Relaxed structures: BiScO3/K0.5Na0.5SbO3 on KTaO3(001)

Each layer is strained to the substrate's lattice, and an alloy is one ordered cell. In a superlattice, the layers' middles were held while the interfaces relaxed.

Bulk K0.5Na0.5SbO3, strained in its (001) plane, started from a⁻a⁻c⁺ tilts (K0.5Na0.5SbO3), relaxed in r2SCAN:
{"group": "P2_1/m", "cell": {"a": 5.643, "b": 7.778, "c": 5.643, "beta": 90.0}, "sites": [["K", "2e", 0.4964, 0.25, 0.0042], ["Na", "2e", 0.0079, 0.75, 0.4906], ["O", "2e", 0.031, 0.75, 0.049], ["O", "2e", 0.4488, 0.75, 0.471], ["O", "4f", 0.2257, 0.0372, 0.2743], ["O", "4f", 0.2663, 0.0012, 0.7663], ["Sb", "2a", 0, 0, 0], ["Sb", "2d", 0.5, 0, 0.5]]}

Bulk K0.5Na0.5SbO3, strained in its (001) plane, started from a⁻a⁻c⁻ tilts (K0.5Na0.5SbO3), relaxed in r2SCAN:
{"group": "Pmma", "cell": {"a": 7.766, "b": 5.643, "c": 5.643}, "sites": [["K", "2f", 0.25, 0.5, 0.4997], ["Na", "2e", 0.25, 0, 0.9952], ["O", "2e", 0.25, 0, 0.4328], ["O", "2f", 0.25, 0.5, 0.0469], ["O", "8l", 0.0294, 0.2451, 0.7547], ["Sb", "2b", 0, 0.5, 0], ["Sb", "2c", 0, 0, 0.5]]}

A superlattice of the two layers (11 Bi, 7 K, 6 Na, 72 O, 13 Sb and 11 Sc atoms), relaxed in r2SCAN:
120
Lattice="5.643 0 0 0 5.643 0 0 0 47.5861" pbc="T T T"
Sb 2.73 2.85 0.016
O 1.721 4.528 0.004
O 3.892 1.274 0.46
O 4.33 4.005 0.478
Bi 5.546 2.542 2.023
O 2.279 2.936 2.031
Bi 2.768 5.428 2.031
O 0.538 0.247 2.058
O 3.959 1.154 3.583
O 4.584 3.914 3.663
Sc 5.613 0.002 4.075
Sc 2.862 2.829 4.082
O 1.794 4.599 4.444
O 1.079 1.755 4.508
Bi 2.764 0.207 6.091
O 3.464 2.648 6.098
Bi 0.049 3.017 6.071
O 4.999 5.495 6.099
O 1.061 1.74 7.659
O 1.761 4.562 7.659
Sc 0 0 8.112
Sc 2.821 2.821 8.112
O 3.882 1.081 8.565
O 4.582 3.903 8.565
O 0.639 0.169 10.14
Bi 5.594 2.619 10.14
O 2.183 2.99 10.14
Bi 2.87 5.44 10.14
O 3.882 1.081 11.715
O 4.582 3.903 11.715
Sc 0 0 12.168
Sc 2.821 2.821 12.168
O 1.061 1.74 12.621
O 1.761 4.562 12.621
Bi 2.773 0.203 14.196
O 3.46 2.653 14.196
Bi 0.049 3.024 14.196
O 5.004 5.474 14.196
O 1.034 1.754 15.777
O 1.747 4.568 15.774
Sc 2.836 2.835 16.219
Sc 5.622 5.631 16.201
O 3.842 1.056 16.639
O 4.544 3.934 16.696
O 0.61 0.233 18.219
O 2.224 2.921 18.221
Bi 2.871 5.468 18.188
Bi 0.037 2.562 18.321
O 3.883 1.064 19.751
O 4.547 3.847 20.086
Sc 5.635 0.011 20.255
Sc 2.784 2.773 20.269
O 0.985 1.744 20.506
O 1.487 4.332 20.61
Bi 0.108 3.159 22.016
K 2.797 0.092 22.267
O 3.154 2.814 22.356
O 5.37 5.514 22.367
O 1.318 1.508 24.007
O 1.464 4.275 24.062
Sb 5.629 0.026 24.293
Sb 2.861 2.817 24.281
O 4.181 1.355 24.493
O 4.358 4.123 24.582
O 0.263 0.17 26.224
Na 0.003 2.739 26.237
O 2.447 2.747 26.21
K 2.823 5.599 26.223
O 4.355 4.1 27.866
O 4.15 1.328 28.06
Sb 2.811 2.819 28.152
Sb 5.642 5.63 28.158
O 1.488 4.305 28.252
O 1.276 1.531 28.439
K 2.808 0.027 30.094
Na 5.609 2.882 30.095
O 3.136 2.957 30.089
O 5.438 5.388 30.094
O 1.273 1.548 31.741
Sb 0 0 32.03
O 4.14 1.319 32.04
Sb 2.821 2.821 32.03
O 1.503 4.324 32.021
O 4.37 4.095 32.32
O 0.175 0.277 33.975
O 2.533 2.658 33.975
Na 0.045 2.768 33.975
K 2.842 5.619 33.975
O 4.37 4.095 35.63
Sb 0 0 35.919
O 4.14 1.319 35.91
Sb 2.821 2.821 35.919
O 1.503 4.324 35.929
O 1.273 1.548 36.209
K 2.801 0.024 37.864
Na 5.598 2.875 37.864
O 3.11 2.985 37.864
O 5.468 5.366 37.864
O 1.271 1.541 39.518
O 4.145 1.314 39.845
Sb 2.818 2.817 39.808
O 1.506 4.321 39.765
Sb 0.003 5.632 39.805
O 4.372 4.088 40.092
O 0.216 0.221 41.75
Na 0.028 2.734 41.735
O 2.503 2.689 41.744
K 2.842 5.607 41.753
O 4.373 4.085 43.4
O 4.178 1.347 43.592
Sb 2.845 2.814 43.689
Sb 0.011 5.634 43.686
O 1.516 4.29 43.794
O 1.322 1.526 43.956
Na 5.621 2.89 45.439
K 2.831 0.074 45.617
O 5.449 5.468 45.588
O 3.202 2.88 45.675
O 1.088 1.82 47.376
Sc 0.025 5.64 47.537
